Relaxed structures from a DFT study of these cases:
- bulk tetragonal (P4mm) KNbO3; stress-free
- bulk cubic perovskite SrIrO3; stress-free
- a shorted capacitor of tetragonal (P4mm) KNbO3 (001) between IrO2-ended SrIrO3(001) electrodes; 17 cation planes thick, ending in KO, cubic perovskite SrIrO3 strained to fit the film, abrupt single-domain model

They can include metastable forms, forms that only their symmetry keeps from distorting, and reference structures, such as a clean host or a free molecule. Many lattices were held, and may come from another functional. Learned potentials proposed many of the starting structures, and made any amorphous part.

A periodic stack of film and electrode (4 Ir, 9 K, 8 Nb, 36 O and 3 Sr atoms), relaxed in r2SCAN+rVV10 with its third lattice vector free:
60
Lattice="3.9696 0 0 0 3.9696 0 0 0 47.9011" pbc="T T T"
K 0 0 0.048
O 1.985 1.985 0.056
O 1.985 0 2.029
O 0 1.985 2.029
Nb 1.985 1.985 2.103
O 1.985 1.985 4.02
K 0 0 4.065
O 1.985 0 6.028
O 0 1.985 6.028
Nb 1.985 1.985 6.112
O 1.985 1.985 8.029
K 0 0 8.072
O 1.985 0 10.039
O 0 1.985 10.039
Nb 1.985 1.985 10.123
O 1.985 1.985 12.041
K 0 0 12.087
O 1.985 0 14.052
O 0 1.985 14.052
Nb 1.985 1.985 14.136
K 0 0 16.099
O 1.985 1.985 16.053
O 1.985 0 18.063
O 0 1.985 18.063
Nb 1.985 1.985 18.147
K 0 0 20.109
O 1.985 1.985 20.065
O 1.985 0 22.073
O 0 1.985 22.073
Nb 1.985 1.985 22.158
K 0 0 24.119
O 1.985 1.985 24.076
O 1.985 0 26.083
O 0 1.985 26.083
Nb 1.985 1.985 26.168
K 0 0 28.135
O 1.985 1.985 28.086
O 1.985 0 30.093
O 0 1.985 30.093
Nb 1.985 1.985 30.164
O 1.985 1.985 32.078
K 0 0 32.194
Ir 1.985 1.985 34.047
O 1.985 0 34.293
O 0 1.985 34.293
Sr 0 0 36.021
O 1.985 1.985 36.089
Ir 1.985 1.985 38.046
O 1.985 0 38.142
O 0 1.985 38.142
Sr 0 0 40.042
O 1.985 1.985 40.038
O 1.985 0 41.942
O 0 1.985 41.942
Ir 1.985 1.985 42.034
O 1.985 1.985 43.984
Sr 0 0 44.069
O 1.985 0 45.813
O 0 1.985 45.813
Ir 1.985 1.985 46.04
